Relaxed crystal structures

CuOsO3 (R-3c), relaxed in HSE06:
{"group": "R-3c", "cell": {"a": 5.14, "c": 13.519}, "sites": [["Cu", "6a", 0, 0, 0.25], ["Os", "6b", 0, 0, 0], ["O", "18e", 0.3854, 0, 0.25]]}

La2Re3O9 (Imma), relaxed in HSE06:
{"group": "Imma", "cell": {"a": 16.563, "b": 7.866, "c": 5.638}, "sites": [["La", "8i", 0.3411, 0.25, 0.4998], ["Re", "4a", 0, 0, 0], ["Re", "8f", 0.3353, 0, 0], ["O", "4e", 0, 0.25, 0.041], ["O", "8i", 0.3246, 0.25, 0.0715], ["O", "16j", 0.0911, 0.9767, 0.2286], ["O", "8g", 0.25, 0.9569, 0.25]]}

LaWO3 (Pnma), relaxed in HSE06:
{"group": "Pnma", "cell": {"a": 5.891, "b": 8.014, "c": 5.556}, "sites": [["La", "4c", 0.0586, 0.25, 0.9857], ["W", "4b", 0, 0, 0.5], ["O", "4c", 0.4629, 0.25, 0.0961], ["O", "8d", 0.2959, 0.0483, 0.6975]]}

LaCuRe2O6 (R32), relaxed in HSE06:
{"group": "R32", "cell": {"a": 5.498, "c": 13.499}, "sites": [["La", "3a", 0, 0, 0], ["Cu", "3b", 0, 0, 0.5], ["Re", "6c", 0, 0, 0.2495], ["O", "9d", 0.426, 0, 0], ["O", "9e", 0.597, 0, 0.5]]}

La2Re3O9 (I23), relaxed in HSE06:
{"group": "I23", "cell": {"a": 9.051}, "sites": [["La", "8c", 0.1913, 0.1913, 0.1913], ["Re", "12e", 0.1309, 0.5, 0], ["O", "12d", 0.3199, 0, 0], ["O", "24f", 0.2826, 0.3392, 0.9714]]}

La2Re3O9 (P63/m), relaxed in HSE06:
{"group": "P6_3/m", "cell": {"a": 5.64, "c": 13.408}, "sites": [["La", "4f", "1/3", "2/3", 0.1109], ["Re", "2b", 0, 0, 0], ["Re", "4f", "1/3", "2/3", 0.8406], ["O", "6h", 0.445, 0.004, 0.25], ["O", "12i", 0.8993, 0.655, 0.0749]]}
